Relaxed structures: P21/c MoO2(010) on Fm-3m Al(100)

3 cells of MoO2(010) on 10 of Al(100), with [001] along [011]; the film is strained by −0.1% and −2.1% in the plane and +1.1% along its normal. The learned potential PET-MAD placed the film on the substrate, for up to three pairs of terminations. DFT then relaxed up to 6 Å on each side of the interface, with the rest of the substrate held and the rest of the film rigid, and the same atoms of each slab alone.

The interface (60 Al, 30 Mo and 60 O atoms), relaxed in r2SCAN+rVV10:
150
Lattice="-5.6254 0 0 -2.8127 -14.0635 0 0 0 38.4" pbc="T T F"
Al -7.034 -12.661 7.417
Al -4.221 -12.661 7.417
Al -7.034 -9.848 7.417
Al -4.221 -9.848 7.417
Al -4.221 -7.035 7.417
Al -1.409 -7.035 7.417
Al -4.221 -4.223 7.417
Al -1.409 -4.223 7.417
Al -4.221 -1.41 7.417
Al -1.409 -1.41 7.417
Al -5.628 -11.252 9.447
Al -2.815 -11.252 9.447
Al -5.628 -8.44 9.447
Al -2.815 -8.44 9.447
Al -5.628 -5.627 9.447
Al -2.815 -5.627 9.447
Al -5.628 -2.814 9.447
Al -2.815 -2.814 9.447
Al -2.815 -0.002 9.447
Al -0.003 -0.002 9.447
Al -7.032 -12.657 11.461
Al -4.219 -12.657 11.461
Al -7.032 -9.845 11.461
Al -4.219 -9.845 11.461
Al -4.219 -7.032 11.461
Al -1.407 -7.032 11.461
Al -4.219 -4.219 11.461
Al -1.407 -4.219 11.461
Al -4.219 -1.407 11.461
Al -1.407 -1.407 11.461
Al -5.631 -11.244 13.439
Al -5.63 -8.469 13.447
Al -5.64 -5.628 13.442
Al -2.811 -11.236 13.451
Al -2.824 -8.406 13.462
Al -2.83 -5.6 13.466
Al -5.631 -2.785 13.496
Al -2.82 -2.803 13.545
Al -2.826 -0.011 13.508
Al -0.012 0 13.497
Al -4.164 -12.56 15.413
Al -7.15 -9.856 15.446
Al -6.987 -7.027 15.353
Al -6.94 -12.615 15.478
Al -4.232 -9.792 15.477
Al -4.237 -7.068 15.477
Al -4.325 -4.307 15.455
Al -1.377 -4.209 15.487
Al -4.322 -1.371 15.591
Al -1.483 -1.327 15.617
Al -2.723 -5.807 17.245
Al -3.009 -2.999 17.312
Al -5.592 -11.117 17.381
Al -5.948 -8.45 17.377
Al -2.794 -13.51 17.467
Al -5.396 -13.742 17.709
Al -3.107 -8.511 17.89
Al -6.034 -2.283 17.998
O -4.755 -7.951 18.676
O -3.17 -10.108 18.794
O -6.135 -5.53 18.759
Al -4.649 -4.683 18.81
O -1.938 -3.002 18.792
O -7.811 -12.5 18.887
O -3.41 -0.621 18.933
Mo -4.148 -11.999 19.513
Al -7.332 -10.829 19.616
Mo -5.052 -9.777 19.705
Mo -6.764 -7.194 19.716
Mo -2.196 -5.051 19.788
Mo -3.922 -2.387 19.759
Mo -5.114 -0.325 19.96
O -6.883 -9.133 20.612
O -4.069 -4.383 20.567
O -4.083 -13.752 20.654
O -5.726 -11.427 20.7
O -2.747 -6.688 20.73
O -5.56 -1.988 20.88
O -2.724 -11.368 21.069
O -5.564 -6.759 21.192
O -4.008 -9.009 21.307
O -1.159 -4.316 21.309
O -2.746 -2.047 21.288
O -6.812 -13.692 21.393
Mo -5.124 -5.099 22.246
Mo -6.804 -11.897 22.338
Mo -2.331 -9.751 22.257
Mo -3.974 -7.248 22.28
Mo -1.153 -2.547 22.319
Mo -2.293 -0.377 22.26
O -5.093 -12.618 23.215
O -2.272 -7.948 23.213
O -5.077 -3.292 23.225
O -6.34 -10.265 23.326
O -3.509 -5.601 23.301
O -0.699 -0.899 23.331
O -3.526 -10.284 23.658
O -6.321 -5.6 23.659
O -3.496 -0.902 23.689
O -7.914 -12.63 23.765
O -5.086 -7.952 23.756
O -2.274 -3.267 23.782
Mo -3.973 -11.915 24.686
Mo -6.785 -7.227 24.686
Mo -3.973 -2.54 24.686
Mo -5.098 -9.743 24.755
Mo -2.285 -5.056 24.755
Mo -5.098 -0.368 24.755
O -3.944 -13.687 25.739
O -6.757 -8.999 25.739
O -3.944 -4.311 25.739
O -5.514 -11.354 25.823
O -2.702 -6.667 25.823
O -5.514 -1.979 25.823
O -2.72 -11.358 26.112
O -5.532 -6.67 26.112
O -2.72 -1.982 26.112
O -6.766 -13.697 26.216
O -3.953 -9.009 26.216
O -1.14 -4.321 26.216
Mo -2.286 -9.74 27.124
Mo -5.099 -5.052 27.124
Mo -2.286 -0.364 27.124
Mo -6.763 -11.897 27.186
Mo -3.95 -7.209 27.186
Mo -1.138 -2.521 27.186
O -5.112 -12.648 28.238
O -2.3 -7.96 28.238
O -5.112 -3.272 28.238
O -6.354 -10.297 28.302
O -3.542 -5.609 28.302
O -0.729 -0.921 28.302
O -7.847 -12.607 28.734
O -3.491 -10.277 28.672
O -5.034 -7.92 28.734
O -6.303 -5.589 28.672
O -2.221 -3.232 28.734
O -3.491 -0.901 28.672
Mo -3.95 -11.988 29.543
Mo -6.763 -7.3 29.543
Mo -3.95 -2.612 29.543
Mo -5.169 -9.744 29.618
Mo -2.357 -5.056 29.618
Mo -5.169 -0.368 29.618
O -3.546 -13.425 30.747
O -6.359 -8.737 30.747
O -3.546 -4.05 30.747
O -4.608 -10.928 30.989
O -1.795 -6.24 30.989
O -4.608 -1.553 30.989

The strained slab of P21/c MoO2(010) alone (30 Mo and 60 O atoms), relaxed in r2SCAN+rVV10:
90
Lattice="-5.6254 0 0 -2.8127 -14.0635 0 0 0 25.6" pbc="T T F"
O -2.858 -12.998 6.673
O -4.312 -10.628 6.664
O -5.671 -8.31 6.673
O -1.499 -5.94 6.664
O -2.858 -3.622 6.673
O -4.312 -1.252 6.664
Mo -3.925 -12.017 7.947
Mo -6.738 -7.329 7.947
Mo -3.925 -2.641 7.947
Mo -5.234 -9.632 8.012
Mo -2.422 -4.944 8.012
Mo -5.234 -0.256 8.012
O -4.241 -13.85 8.631
O -7.054 -9.163 8.631
O -4.241 -4.475 8.631
O -5.695 -11.42 8.695
O -2.883 -6.732 8.695
O -5.695 -2.045 8.695
O -6.888 -13.695 9.349
O -2.827 -11.426 9.291
O -4.075 -9.007 9.349
O -5.64 -6.738 9.291
O -1.263 -4.319 9.349
O -2.827 -2.051 9.291
Mo -2.352 -9.77 10.34
Mo -5.165 -5.082 10.34
Mo -2.352 -0.394 10.34
Mo -6.81 -11.889 10.385
Mo -3.998 -7.201 10.385
Mo -1.185 -2.513 10.385
O -5.11 -12.615 11.253
O -2.297 -7.928 11.253
O -5.11 -3.24 11.253
O -6.342 -10.255 11.363
O -3.53 -5.567 11.363
O -0.717 -0.879 11.363
O -3.545 -10.262 11.739
O -6.358 -5.575 11.739
O -3.545 -0.887 11.739
O -7.934 -12.617 11.815
O -5.121 -7.929 11.815
O -2.309 -3.241 11.815
Mo -4.002 -11.896 12.76
Mo -5.127 -9.724 12.829
Mo -6.814 -7.208 12.76
Mo -2.314 -5.036 12.829
Mo -4.002 -2.52 12.76
Mo -5.127 -0.348 12.829
O -3.973 -13.667 13.813
O -6.786 -8.979 13.813
O -3.973 -4.292 13.813
O -5.543 -11.335 13.897
O -2.731 -6.647 13.897
O -5.543 -1.959 13.897
O -2.749 -11.338 14.186
O -5.561 -6.65 14.186
O -2.749 -1.963 14.186
O -6.795 -13.677 14.29
O -3.982 -8.989 14.29
O -1.169 -4.301 14.29
Mo -2.315 -9.72 15.198
Mo -5.128 -5.032 15.198
Mo -2.315 -0.344 15.198
Mo -6.792 -11.877 15.26
Mo -3.979 -7.189 15.26
Mo -1.167 -2.501 15.26
O -5.141 -12.628 16.312
O -2.329 -7.94 16.312
O -5.141 -3.252 16.312
O -6.383 -10.277 16.375
O -3.571 -5.59 16.375
O -0.758 -0.902 16.375
O -3.519 -10.257 16.746
O -6.332 -5.569 16.746
O -3.52 -0.881 16.746
O -7.876 -12.588 16.808
O -5.063 -7.9 16.808
O -2.25 -3.212 16.808
Mo -3.979 -11.968 17.617
Mo -6.791 -7.28 17.617
Mo -3.979 -2.592 17.617
Mo -5.198 -9.724 17.692
Mo -2.385 -5.036 17.692
Mo -5.198 -0.348 17.692
O -3.575 -13.405 18.821
O -6.388 -8.718 18.821
O -3.575 -4.03 18.821
O -4.637 -10.909 19.063
O -1.824 -6.221 19.063
O -4.637 -1.533 19.063
